Relaxed surfaces of Sr2WO5 (Pnma)

Miller indices refer to the conventional cell with roughly a = 7.2 Å, b = 5.6 Å, c = 11.0 Å. A slab's termination, or an adsorbate's site, needn't be the most stable one. Unless it was free, the lattice is the bulk crystal's, which may come from another functional.

A (001) slab (20 O, 8 Sr and 4 W atoms), relaxed in r2SCAN+rVV10 with the first 14 atoms held:
32
Lattice="5.5258 0 0 0 7.1567 0 0 0 25.5696" pbc="T T F"
W 4.144 1.347 10.765
Sr 4.144 4.888 10.99
O 1.381 5.194 11.193
O 2.768 2.438 11.269
O 5.521 2.438 11.269
O 4.144 0.274 12.286
Sr 1.381 0.157 12.415
Sr 1.381 3.735 13.155
O 4.144 3.852 13.283
O 2.768 6.016 14.3
O 5.521 6.016 14.3
O 1.381 1.615 14.376
Sr 4.144 1.31 14.579
W 4.144 4.926 14.804
O 1.381 7.029 7.88
Sr 4.144 6.755 7.966
O 0.032 4.735 8.818
O 2.731 4.735 8.818
O 4.144 1.823 8.926
Sr 1.381 2.371 9.135
W 1.381 5.846 9.349
O 2.781 7.102 10.103
O 5.508 7.102 10.103
O 2.781 3.524 15.466
O 5.508 3.524 15.466
W 1.381 2.268 16.22
Sr 1.381 5.949 16.435
O 4.144 5.401 16.644
O 0.032 1.157 16.752
O 2.731 1.157 16.752
Sr 4.144 3.177 17.604
O 1.381 3.451 17.689

A (101) slab (40 O, 16 Sr and 8 W atoms), relaxed in r2SCAN+rVV10 with the first 28 atoms held:
64
Lattice="5.5258 0 0 0 13.0474 0 0 0 26.79" pbc="T T F"
W 4.144 7.855 11.141
O 4.144 2.027 11.421
O 1.381 4.51 11.397
Sr 4.144 4.466 11.565
Sr 1.381 2.024 11.788
O 2.768 8.874 11.777
O 5.521 8.874 11.777
Sr 1.381 11.162 11.827
W 4.144 0.147 11.918
O 4.144 11.334 11.854
O 4.144 6.65 12.667
Sr 1.381 6.988 12.812
O 2.768 0.324 13.106
O 5.521 0.324 13.106
O 0.005 3.602 13.684
O 2.758 3.602 13.684
Sr 4.144 9.985 13.979
O 1.381 10.322 14.123
W 1.381 3.778 14.872
O 1.381 5.639 14.936
Sr 4.144 1.901 15.002
Sr 4.144 5.811 14.963
O 0.005 8.099 15.013
O 2.758 8.099 15.013
Sr 1.381 12.506 15.225
O 1.381 1.899 15.369
O 4.144 12.463 15.393
W 1.381 9.118 15.649
O 2.798 12.833 7.783
O 5.49 12.833 7.783
O 1.381 6.399 8.198
Sr 4.144 6.19 8.279
Sr 4.144 1.804 8.896
W 1.381 12.956 8.862
O 2.819 4.191 9.045
O 5.47 4.191 9.045
O 1.381 1.716 9.158
Sr 4.144 11.216 9.2
O 4.144 8.588 9.345
O 1.381 10.962 9.334
Sr 1.381 8.536 9.449
W 1.381 5.107 9.617
O 2.783 6.553 10.402
O 5.506 6.553 10.402
O 2.771 12.983 10.452
O 5.518 12.983 10.452
O 0.008 3.989 16.338
O 2.755 3.989 16.338
O 0.02 10.42 16.388
O 2.743 10.42 16.388
W 4.144 11.866 17.173
Sr 4.144 8.437 17.341
O 1.381 8.385 17.445
O 4.144 6.011 17.456
O 4.144 2.209 17.632
Sr 1.381 5.757 17.59
O 0.056 12.782 17.745
O 2.707 12.782 17.745
Sr 1.381 2.121 17.894
W 4.144 4.017 17.929
Sr 1.381 10.783 18.511
O 4.144 10.574 18.592
O 0.035 4.139 19.007
O 2.728 4.139 19.007

A (100) slab (40 O, 16 Sr and 8 W atoms), relaxed in r2SCAN+rVV10 with the first 32 atoms held:
64
Lattice="5.5258 0 0 0 10.9095 0 0 0 31.0106" pbc="T T F"
O 4.144 1.136 12.101
Sr 1.381 0.933 12.406
W 1.381 4.747 12.369
O 2.768 9.698 12.576
O 5.521 9.698 12.576
O 1.381 3.226 13.443
Sr 4.144 3.097 13.559
O 0 5.455 13.716
O 2.763 5.455 13.716
Sr 1.381 7.812 13.873
O 4.144 7.684 13.99
O 0.005 1.212 14.857
O 2.758 1.212 14.857
Sr 4.144 9.977 15.026
W 4.144 6.163 15.064
O 1.381 9.773 15.332
O 4.144 4.319 15.679
W 1.381 0.708 15.947
Sr 1.381 4.522 15.985
O 2.768 6.667 16.154
O 5.521 6.667 16.154
O 1.381 2.229 17.021
Sr 4.144 2.357 17.137
O 0 0 17.294
O 2.763 0 17.294
Sr 1.381 8.552 17.451
O 4.144 8.681 17.568
O 0.005 4.243 18.435
O 2.758 4.243 18.435
Sr 4.144 6.388 18.604
W 4.144 10.202 18.642
O 1.381 6.591 18.91
O 2.813 1.419 7.896
O 5.476 1.419 7.896
Sr 4.144 10.214 8.113
O 1.381 9.933 8.178
W 1.381 0.85 8.798
Sr 4.144 2.492 9.942
O 1.381 2.083 10.164
O 2.804 10.83 10.156
O 5.485 10.83 10.156
O 4.144 8.561 10.407
Sr 1.381 8.755 10.379
O 2.795 4.28 11.331
O 5.494 4.28 11.331
W 4.144 10.227 11.473
Sr 4.144 6.435 11.707
O 1.381 6.631 11.718
Sr 1.381 0.98 19.303
O 4.144 1.176 19.292
W 1.381 4.772 19.538
O 0.032 9.735 19.679
O 2.731 9.735 19.679
O 1.381 3.106 20.604
Sr 4.144 3.3 20.632
O 4.144 7.537 20.847
O 0.041 5.376 20.854
O 2.722 5.376 20.854
Sr 1.381 7.947 21.069
W 4.144 6.305 22.212
O 4.144 4.478 22.832
Sr 1.381 4.759 22.897
O 0.05 6.874 23.114
O 2.713 6.874 23.114

A (102) slab (60 O, 24 Sr and 12 W atoms), relaxed in r2SCAN+rVV10 with the first 57 atoms held:
96
Lattice="5.5258 0 0 0 17.9969 0 0 0 30.8043" pbc="T T F"
O 0.005 4.488 12.038
O 2.758 4.488 12.038
W 1.381 10.344 12.057
Sr 1.381 16.693 12.112
O 4.144 16.863 12.08
O 0 11.844 12.311
O 2.763 11.844 12.311
O 1.381 6.825 12.541
Sr 4.144 6.996 12.51
O 2.768 1.204 12.583
O 5.521 1.204 12.583
W 4.144 13.345 12.564
O 2.768 14.518 12.825
O 5.521 14.518 12.825
W 1.381 5.049 13.1
Sr 4.144 3.322 13.847
O 1.381 10.276 13.918
Sr 4.144 10.29 14.09
O 1.381 3.442 14.193
O 4.144 12.717 14.404
Sr 1.381 13.083 14.428
O 0 5.692 14.48
O 2.763 5.692 14.48
Sr 4.144 16.297 14.532
O 1.381 16.664 14.556
O 4.144 7.942 14.766
Sr 1.381 1.093 14.869
O 4.144 1.108 15.042
Sr 1.381 8.062 15.113
W 4.144 6.334 15.86
O 0.005 14.863 16.135
O 2.758 14.863 16.135
Sr 1.381 4.388 16.45
O 4.144 4.558 16.418
O 0.005 10.179 16.377
O 2.758 10.179 16.377
W 1.381 16.036 16.395
O 0 17.536 16.649
O 2.763 17.536 16.649
Sr 4.144 12.688 16.848
W 4.144 1.04 16.903
O 2.768 6.896 16.921
O 5.521 6.896 16.921
O 1.381 12.517 16.88
O 2.768 2.213 17.163
O 5.521 2.213 17.163
W 1.381 10.741 17.438
Sr 4.144 9.014 18.185
O 1.381 15.968 18.256
Sr 4.144 15.982 18.429
O 1.381 9.134 18.532
O 4.144 0.412 18.742
Sr 1.381 0.778 18.766
O 0 11.384 18.818
O 2.763 11.384 18.818
Sr 4.144 3.992 18.87
O 1.381 4.359 18.894
O 2.793 16.894 7.756
O 5.496 16.894 7.756
Sr 4.144 0.984 8.209
O 1.381 1.22 8.349
W 1.381 17.385 8.743
Sr 4.144 15.829 9.669
O 1.381 15.642 9.813
O 1.381 11.034 10.242
O 0.004 17.908 10.195
O 2.759 17.908 10.195
O 4.144 2.134 10.34
Sr 4.144 10.781 10.408
O 4.144 13.408 10.639
Sr 1.381 13.419 10.722
Sr 1.381 2.49 10.862
W 4.144 0.675 11.518
O 2.807 9.245 11.816
O 5.481 9.245 11.816
Sr 1.381 6.804 19.19
O 4.144 13.688 19.159
Sr 1.381 13.473 19.368
O 4.144 6.84 19.454
W 4.144 11.956 20.294
O 0.024 2.533 20.467
O 2.739 2.533 20.467
O 4.144 10.163 20.642
W 1.381 3.714 20.709
Sr 1.381 10.141 20.885
O 2.768 5.202 20.964
O 5.52 5.202 20.964
W 4.144 6.809 21.315
O 0.036 12.461 21.256
O 2.727 12.461 21.256
O 0.054 7.864 21.585
O 2.709 7.864 21.585
Sr 4.144 3.589 22.37
O 1.381 3.699 22.619
Sr 1.381 6.178 22.893
O 4.144 5.969 23.047

A (102) slab (60 O, 24 Sr and 12 W atoms), relaxed in r2SCAN+rVV10 with the first 38 atoms held:
96
Lattice="5.5258 0 0 0 17.9969 0 0 0 28.4148" pbc="T T F"
O 0 5.692 12.038
O 2.763 5.692 12.038
O 4.144 12.717 11.962
Sr 1.381 13.083 11.986
Sr 4.144 16.297 12.09
O 1.381 16.664 12.114
O 4.144 7.942 12.325
Sr 1.381 1.093 12.428
O 4.144 1.108 12.6
Sr 1.381 8.062 12.672
W 4.144 6.334 13.418
O 0.005 14.863 13.693
O 2.758 14.863 13.693
O 0.005 10.179 13.935
O 2.758 10.179 13.935
Sr 1.381 4.388 14.008
O 4.144 4.558 13.977
W 1.381 16.036 13.954
O 0 17.536 14.207
O 2.763 17.536 14.207
O 1.381 12.517 14.438
Sr 4.144 12.688 14.406
W 4.144 1.04 14.461
O 2.768 6.896 14.48
O 5.521 6.896 14.48
O 2.768 2.213 14.721
O 5.521 2.213 14.721
W 1.381 10.741 14.997
Sr 4.144 9.014 15.743
O 1.381 15.968 15.814
Sr 4.144 15.982 15.987
O 1.381 9.134 16.09
O 4.144 0.412 16.301
Sr 1.381 0.778 16.324
Sr 4.144 3.992 16.429
O 0 11.384 16.377
O 2.763 11.384 16.377
O 1.381 4.359 16.452
O 4.808 1.457 7.718
O 1.455 10.949 7.799
Sr 4.088 10.737 7.953
O 2.465 0.17 8.197
O 4.065 13.22 8.198
Sr 1.367 13.254 8.369
Sr 1.303 2.422 8.647
W 4.034 0.618 9.101
O 5.501 9.062 9.178
O 2.841 9.155 9.394
O 0.021 4.513 9.587
O 2.752 4.582 9.564
W 1.344 10.152 9.557
O 4.253 16.841 9.628
Sr 1.257 16.692 9.696
O 5.455 11.723 9.818
O 2.701 11.819 9.945
Sr 4.157 6.872 10.01
W 4.109 13.267 10.1
O 0.161 0.93 10.157
O 3.06 1.684 10.205
O 1.356 6.901 10.238
O 0.034 14.383 10.251
O 2.771 14.485 10.309
W 1.39 5.112 10.632
O 1.273 10.178 11.405
Sr 4.175 3.419 11.479
O 1.359 3.471 11.742
Sr 4.117 10.252 11.706
Sr 1.354 6.823 16.709
O 4.122 13.604 16.672
Sr 1.412 13.657 16.936
O 4.036 6.898 17.01
W 4.153 11.963 17.783
O 0.008 2.591 18.106
O 2.797 2.693 18.164
O 4.119 10.174 18.177
O 0.297 15.392 18.21
W 1.346 3.809 18.315
O 2.924 16.145 18.258
Sr 1.394 10.204 18.405
O 5.464 5.257 18.469
O 2.692 5.353 18.596
Sr 4.02 0.383 18.719
O 1.49 0.235 18.786
O 2.783 12.563 18.828
W 4.106 6.924 18.857
O 5.515 12.493 18.851
O 0.078 7.921 19.021
O 2.738 8.014 19.237
W 1.271 16.458 19.314
Sr 4.066 14.654 19.768
Sr 4.13 3.822 20.046
O 1.302 3.855 20.217
O 5.228 16.905 20.218
Sr 1.326 6.339 20.461
O 4.218 6.127 20.616
O 2.046 15.619 20.697

A (101) slab (60 O, 24 Sr and 12 W atoms), relaxed in r2SCAN+rVV10 with the first 40 atoms held:
96
Lattice="5.5258 0 0 0 13.0474 0 0 0 32.774" pbc="T T F"
O 4.144 6.65 12.667
Sr 1.381 6.988 12.812
O 2.768 0.324 13.106
O 5.521 0.324 13.106
O 0.005 3.602 13.684
O 2.758 3.602 13.684
Sr 4.144 9.985 13.979
O 1.381 10.322 14.123
W 1.381 3.778 14.872
O 1.381 5.639 14.936
Sr 4.144 1.901 15.002
Sr 4.144 5.811 14.963
O 0.005 8.099 15.013
O 2.758 8.099 15.013
Sr 1.381 12.506 15.225
O 1.381 1.899 15.369
O 4.144 12.463 15.393
W 1.381 9.118 15.649
O 0 3.926 16.387
O 2.763 3.926 16.387
O 0 10.449 16.387
O 2.763 10.449 16.387
W 4.144 11.78 17.125
O 4.144 5.952 17.405
O 1.381 8.435 17.381
Sr 4.144 8.392 17.549
Sr 1.381 2.04 17.811
O 4.144 2.212 17.838
Sr 1.381 5.95 17.772
O 2.768 12.8 17.761
O 5.521 12.8 17.761
W 4.144 4.073 17.902
O 4.144 10.576 18.651
Sr 1.381 10.914 18.796
O 2.768 4.249 19.09
O 5.521 4.249 19.09
O 0.005 7.527 19.668
O 2.758 7.527 19.668
Sr 4.144 0.863 19.962
O 1.381 1.201 20.107
O 2.802 12.777 7.774
O 5.487 12.777 7.774
Sr 4.144 6.17 8.234
O 1.381 6.377 8.15
Sr 4.144 1.767 8.826
W 1.381 12.881 8.844
O 2.814 4.139 8.946
O 5.475 4.139 8.946
O 1.381 1.642 9.165
Sr 4.144 11.132 9.217
O 4.144 8.527 9.294
O 1.381 10.919 9.316
Sr 1.381 8.486 9.441
W 1.381 5.056 9.53
O 2.796 6.48 10.364
O 5.493 6.48 10.364
O 2.771 12.901 10.462
O 5.517 12.901 10.462
W 4.144 7.777 11.112
O 4.144 1.972 11.315
O 1.381 4.477 11.299
Sr 4.144 4.384 11.568
Sr 1.381 1.948 11.724
O 0.001 8.829 11.685
O 2.762 8.829 11.685
Sr 1.381 11.179 11.811
W 4.144 0.113 11.913
O 4.144 11.281 11.949
O 1.381 9.618 20.825
W 1.381 7.738 20.861
Sr 4.144 9.719 20.963
Sr 4.144 5.903 21.05
O 2.764 12.07 21.089
O 5.524 12.07 21.089
Sr 1.381 3.467 21.206
O 4.144 3.374 21.475
O 1.381 5.879 21.459
W 1.381 0.074 21.662
O 0.008 7.997 22.312
O 2.754 7.997 22.312
O 0.033 1.371 22.41
O 2.73 1.371 22.41
W 4.144 2.795 23.244
Sr 4.144 12.413 23.333
O 4.144 9.979 23.458
O 1.381 12.372 23.48
O 4.144 6.21 23.609
Sr 1.381 9.766 23.557
O 0.051 3.712 23.828
O 2.712 3.712 23.828
Sr 1.381 6.084 23.948
W 4.144 8.017 23.93
Sr 1.381 1.681 24.54
O 4.144 1.474 24.624
O 0.039 8.122 25
O 2.724 8.122 25

A (111) slab (60 O, 24 Sr and 12 W atoms), relaxed in r2SCAN+rVV10 with the first 38 atoms held:
96
Lattice="9.0417 0 0 3.3771 11.7536 0 0 0 27.579" pbc="T T F"
Sr 2.657 3.373 11.711
Sr 7.706 11.593 11.684
O 1.689 0.814 11.76
Sr 8.09 1.789 11.835
O 7.898 6.691 11.76
Sr 4.097 10.008 11.808
O 10.486 11.182 11.959
O 7.27 4.153 12.1
Sr 10.538 7.447 12.379
O 9.824 5.01 12.695
O 4.277 7.554 12.861
O 3.812 4.862 13.268
W 8.12 5.32 13.276
O 5.775 10.66 13.465
O 3.615 1.383 13.597
Sr 6.929 8.508 13.563
O 0 0 13.79
W 1.911 0.757 13.802
O 1.061 2.414 13.759
O 6.209 5.877 13.79
O 11.358 9.34 13.82
W 10.508 10.996 13.777
Sr 5.489 3.246 14.016
O 8.804 10.371 13.982
O 6.644 1.094 14.114
W 4.299 6.433 14.304
O 8.607 6.892 14.311
O 8.142 4.199 14.718
O 2.594 6.744 14.884
Sr 1.881 4.306 15.2
O 5.149 7.601 15.479
O 1.933 0.572 15.62
Sr 4.328 9.965 15.744
Sr 8.322 1.746 15.771
O 4.521 5.063 15.819
O 10.73 10.94 15.819
Sr 4.713 0.161 15.895
Sr 9.762 8.38 15.868
O 1.758 1.213 7.93
O 11.318 8.498 7.927
O 10.361 5.706 7.953
Sr 7.179 11.535 8.002
Sr 2.613 3.752 8.351
O 3.968 6.523 8.512
Sr 4.833 8.726 8.665
O 7.658 9.276 8.762
W 2.235 6.951 8.939
O 5.74 0.588 9.013
O 4.785 3.859 9.329
O 6.941 6.618 9.315
O 7.22 2.789 9.587
Sr 10.312 10.063 9.608
W 1.417 0.922 9.706
O 5.651 10.984 9.703
O 8.831 0.177 9.815
O 3.502 1.648 9.816
W 5.535 2.277 9.802
O 9.524 7.471 9.8
Sr 8.659 4.964 9.964
O 0.985 2.751 10.053
W 7.677 8.083 10.19
O 2.413 5.585 10.393
O 2.972 8.353 10.379
Sr 5.003 6.06 10.911
O 5.996 8.501 10.892
O 8.53 9.276 11.398
O 5.504 2.084 11.583
O 3.683 2.596 16.1
O 7.009 9.649 16.078
Sr 7.06 5.962 16.334
O 6.294 3.113 16.577
O 9.605 5.834 16.88
W 4.683 3.624 17.302
O 11.532 8.98 17.509
O 9.431 3.213 17.63
O 3.639 11.544 17.63
O 7.98 7.817 17.741
O 9.165 10.201 17.684
Sr 3.916 6.949 17.766
Sr 2.112 1.482 17.873
O 2.775 4.254 17.887
W 11.022 10.809 17.905
O 6.93 0.837 18.046
W 7.014 9.428 17.953
O 5.343 8.857 18.147
O 6.841 11.369 18.051
O 5.521 5.032 18.238
W 10.109 4.961 18.349
O 4.651 2.445 18.713
Sr 7.294 3.103 18.897
O 1.967 6.315 19.205
Sr 9.652 8.314 19.482
Sr 5.176 0.025 19.586
O 8.815 4.832 19.598
O 10.825 10.521 19.7
O 7.633 9.551 19.754

A (010) slab (40 O, 16 Sr and 8 W atoms), relaxed in r2SCAN+rVV10 with the first 26 atoms held:
64
Lattice="7.1567 0 0 0 10.9095 0 0 0 26.4517" pbc="T T F"
O 5.194 1.136 11.844
Sr 0.157 2.357 11.844
Sr 3.735 3.097 11.844
O 1.615 4.319 11.844
W 2.231 6.163 11.844
Sr 5.847 6.388 11.844
O 3.305 7.684 11.844
O 6.883 8.681 11.844
Sr 2.269 9.977 11.844
W 5.809 10.202 11.844
O 0 0 13.226
O 2.438 1.212 13.231
O 6.016 4.243 13.231
O 3.578 5.455 13.226
O 1.141 6.667 13.221
O 4.719 9.698 13.221
W 1.347 0.708 14.607
Sr 4.888 0.933 14.607
O 0.274 2.229 14.607
O 3.852 3.226 14.607
Sr 1.31 4.522 14.607
W 4.926 4.747 14.607
O 5.541 6.591 14.607
Sr 3.421 7.812 14.607
Sr 7 8.552 14.607
O 1.963 9.773 14.607
O 2.817 1.185 7.831
O 6.492 4.765 7.846
O 3.666 5.036 7.787
O 0.083 10.873 8.039
Sr 1.542 4.364 8.929
W 5.074 5.013 8.877
W 1.551 0.711 8.974
Sr 5.285 1.136 9.072
O 0.515 2.274 9.23
Sr 7.073 8.774 9.265
O 5.597 6.735 9.366
Sr 3.435 7.867 9.366
O 2.079 9.751 9.362
O 5.32 3.546 9.948
O 1.255 6.642 10.332
O 4.836 9.69 10.343
O 2.525 1.248 10.517
O 3.632 5.428 10.452
O 0.028 0.027 10.652
O 3.551 5.482 15.8
O 1.053 6.703 15.935
O 7.103 10.883 16
O 2.323 1.187 16.12
O 5.899 4.235 16.109
O 5.415 9.001 16.503
O 5.138 1.28 17.086
Sr 0.144 2.412 17.085
O 1.499 4.296 17.09
Sr 3.662 3.319 17.186
O 3.063 7.728 17.222
Sr 5.45 6.591 17.38
W 2.028 6.166 17.477
Sr 2.037 9.819 17.523
W 5.661 10.468 17.575
O 3.495 5.418 18.413
O 0.761 6.639 18.621
O 4.243 10.22 18.606
O 7.069 10.491 18.665

A (111) slab (60 O, 24 Sr and 12 W atoms), relaxed in r2SCAN+rVV10 with the first 38 atoms held:
96
Lattice="9.0417 0 0 3.3771 11.7536 0 0 0 27.6763" pbc="T T F"
Sr 7.706 1.467 11.733
O 5.066 2.441 11.808
Sr 6.034 5.001 11.76
O 11.275 8.318 11.808
Sr 2.426 3.416 11.883
Sr 7.474 11.636 11.857
O 1.445 1.056 12.008
O 10.647 5.78 12.149
Sr 4.873 9.075 12.427
O 4.16 6.638 12.744
O 7.654 9.182 12.91
O 7.189 6.489 13.317
W 2.456 6.948 13.324
O 5.775 0.534 13.514
O 6.992 3.01 13.646
Sr 10.307 10.135 13.611
W 1.466 0.87 13.825
O 3.377 1.628 13.838
O 4.438 4.041 13.808
O 9.587 7.504 13.838
W 5.288 2.385 13.851
O 5.693 10.968 13.868
O 8.804 0.245 14.031
Sr 8.867 4.874 14.065
O 0.979 2.722 14.162
W 7.676 8.061 14.352
O 2.943 8.519 14.359
O 2.477 5.827 14.766
O 5.971 8.371 14.932
Sr 5.258 5.934 15.249
O 8.526 9.229 15.527
O 5.31 2.199 15.668
Sr 2.657 3.373 15.819
Sr 7.706 11.593 15.793
O 1.689 0.814 15.868
Sr 8.09 1.789 15.943
O 7.898 6.691 15.868
Sr 4.097 10.008 15.917
Sr 9.364 6.741 7.779
O 4.853 2.667 7.95
O 8.002 4.843 8.007
Sr 5.655 4.951 8.022
O 5.834 10.013 7.977
O 4.92 7.251 8.131
O 7.643 8.18 8.63
O 10.923 10.552 8.642
Sr 8.311 10.681 8.722
W 5.838 8.54 9.09
O 10.152 4.967 9.371
O 10.464 7.955 9.371
O 9.182 2.254 9.452
Sr 4.623 11.668 9.541
W 8.629 3.939 9.568
W 4.833 2.407 9.72
O 6.703 3.552 9.778
O 3.929 9.013 9.837
O 5.908 0.933 9.901
O 3.272 1.486 9.903
O 4.2 4.243 10.098
Sr 3.215 6.553 10.162
W 11.108 9.623 10.153
O 6.304 9.994 10.45
O 6.036 7.291 10.579
O 9.383 9.974 10.825
Sr 8.605 7.623 11.204
O 11.878 10.921 11.275
O 8.528 4.26 11.376
O 10.562 10.993 16.128
O 7.267 4.183 16.311
Sr 10.42 7.63 16.348
O 3.883 7.254 16.838
O 9.816 5.083 16.908
W 8.102 5.403 17.471
Sr 7.033 8.594 17.617
O 5.893 10.722 17.579
O 3.565 1.588 17.657
O 1.038 2.483 17.682
O 6.061 5.969 17.845
O 3.483 11.695 17.813
W 1.897 0.844 17.932
O 11.535 9.222 17.874
Sr 5.648 3.076 18.048
W 10.54 11.008 18.024
O 6.736 1.026 18.084
O 3.817 4.673 18.056
O 8.94 10.113 18.216
W 4.275 6.529 18.4
O 8.682 7.008 18.385
O 8.083 4.381 18.942
Sr 1.593 4.258 19.119
O 5.114 7.868 19.337
O 2.733 6.548 19.451
Sr 4.231 10.186 19.589
O 1.898 0.688 19.716
Sr 10.149 8.415 19.7
O 10.965 10.681 19.87

A (111) slab (100 O, 40 Sr and 20 W atoms), relaxed in r2SCAN+rVV10 with the first 38 atoms held:
160
Lattice="9.0417 0 0 3.3771 11.7536 0 0 0 35.7956" pbc="T T F"
Sr 2.657 3.373 15.819
Sr 7.706 11.593 15.793
O 1.689 0.814 15.868
Sr 8.09 1.789 15.943
O 7.898 6.691 15.868
Sr 4.097 10.008 15.917
O 10.486 11.182 16.068
O 7.27 4.153 16.209
Sr 10.538 7.447 16.487
O 9.824 5.01 16.804
O 4.277 7.554 16.97
O 3.812 4.862 17.377
W 8.12 5.32 17.384
O 5.775 10.66 17.574
O 3.615 1.383 17.705
Sr 6.929 8.508 17.671
O 0 0 17.898
W 1.911 0.757 17.911
O 1.061 2.414 17.867
O 6.209 5.877 17.898
O 11.358 9.34 17.928
W 10.508 10.996 17.885
Sr 5.489 3.246 18.125
O 8.804 10.371 18.09
O 6.644 1.094 18.222
W 4.299 6.433 18.412
O 8.607 6.892 18.419
O 8.142 4.199 18.826
O 2.594 6.744 18.992
Sr 1.881 4.306 19.309
O 5.149 7.601 19.587
O 1.933 0.572 19.728
Sr 8.322 1.746 19.879
O 4.521 5.063 19.928
Sr 4.328 9.965 19.852
O 10.73 10.94 19.928
Sr 4.713 0.161 20.003
Sr 9.762 8.38 19.976
Sr 9.343 6.836 7.769
O 4.997 2.709 7.936
O 4.874 7.318 7.944
O 5.718 10.097 7.986
O 7.972 4.934 8.078
Sr 5.634 5.031 8.136
O 7.55 8.227 8.575
O 10.77 10.453 8.604
Sr 8.191 10.758 8.798
W 5.731 8.555 8.984
O 10.207 5.041 9.27
O 10.357 7.914 9.516
Sr 4.641 11.725 9.607
O 3.412 1.309 9.736
W 4.915 2.366 9.686
W 8.622 4.195 9.691
O 6.053 0.95 9.842
O 3.852 8.995 9.756
O 6.764 3.527 9.914
O 9.307 2.546 10.021
O 4.201 4.193 10.053
W 11.045 9.607 10.14
Sr 3.135 6.501 10.203
O 5.852 7.249 10.458
O 6.298 9.942 10.452
O 9.374 10.012 10.898
O 8.344 5.114 11.223
Sr 8.362 7.703 11.185
O 11.888 10.911 11.207
Sr 7.658 1.416 11.675
O 4.934 2.382 11.779
Sr 2.522 3.281 11.827
Sr 5.873 5.014 11.843
O 11.351 8.325 11.899
O 1.585 0.963 12.003
Sr 7.4 11.559 11.978
O 1.832 5.605 12.206
Sr 4.9 9.004 12.297
O 4.207 6.694 12.847
O 7.684 9.247 13.009
O 7.051 6.57 13.392
W 2.445 6.951 13.356
O 5.832 0.542 13.469
O 6.97 3.085 13.459
Sr 10.312 10.088 13.556
O 9.544 7.402 13.74
W 1.467 0.841 13.834
W 5.303 2.366 13.818
O 4.407 4.001 13.822
O 3.417 1.564 13.907
O 5.648 10.923 13.89
O 8.793 0.255 13.971
Sr 8.846 4.942 13.992
O 0.99 2.725 14.054
W 7.664 8.074 14.418
O 2.864 8.492 14.48
O 2.482 5.843 14.823
O 6.019 8.466 15.08
Sr 5.202 5.975 15.24
O 8.646 9.18 15.547
O 5.419 2.172 15.627
O 7.07 9.634 20.141
O 3.808 2.578 20.219
Sr 7.099 5.823 20.501
O 6.407 3.318 20.842
O 9.773 5.862 20.957
W 4.724 3.667 21.416
O 9.415 3.183 21.511
O 11.465 9.056 21.684
O 3.586 11.567 21.749
Sr 3.593 6.925 21.771
O 7.958 7.688 21.826
O 6.696 0.803 21.925
O 2.744 4.32 21.939
O 9.069 10.137 21.902
W 7.166 9.355 21.962
W 10.937 10.896 21.961
Sr 2.117 1.576 22.206
O 5.448 8.737 22.183
W 9.904 4.825 22.421
O 6.673 11.219 22.359
O 5.215 5.211 22.459
O 4.59 2.516 22.822
O 8.213 5.035 23.151
Sr 7.681 2.605 23.322
O 10.677 6.042 23.586
O 10.954 10.806 23.804
O 7.516 9.222 23.92
Sr 4.994 0.082 23.988
Sr 6.383 6.803 24.029
O 1.155 3.444 24.054
Sr 4.802 10.171 24.13
O 3.855 7.589 24.235
Sr 10.183 8.412 24.189
O 0.651 0.885 24.421
Sr 3.636 4.41 24.425
O 6.055 3.736 24.924
O 3.149 1.865 25.147
W 1.409 2.136 25.6
Sr 9.272 5.256 25.687
O 6.72 10.924 25.733
O 8.172 7.448 25.775
O 8.307 2.588 25.937
O 5.759 8.431 25.9
O 9.247 10.052 25.875
O 4.845 5.908 26.009
W 3.811 7.657 26.147
W 7.586 9.307 26.08
O 3.245 9.401 26.089
Sr 11.43 11.609 26.189
O 2.216 6.75 26.296
O 6.117 1.263 26.375
W 6.527 3.141 26.515
O 1.858 3.735 26.584
O 1.331 1.075 27.062
Sr 3.875 0.896 27.308
O 7.363 4.545 27.374
O 4.999 3.215 27.603
Sr 6.537 6.85 27.692
Sr 3.405 5.057 27.822
O 7.495 9.2 27.858
O 4.218 7.385 27.979
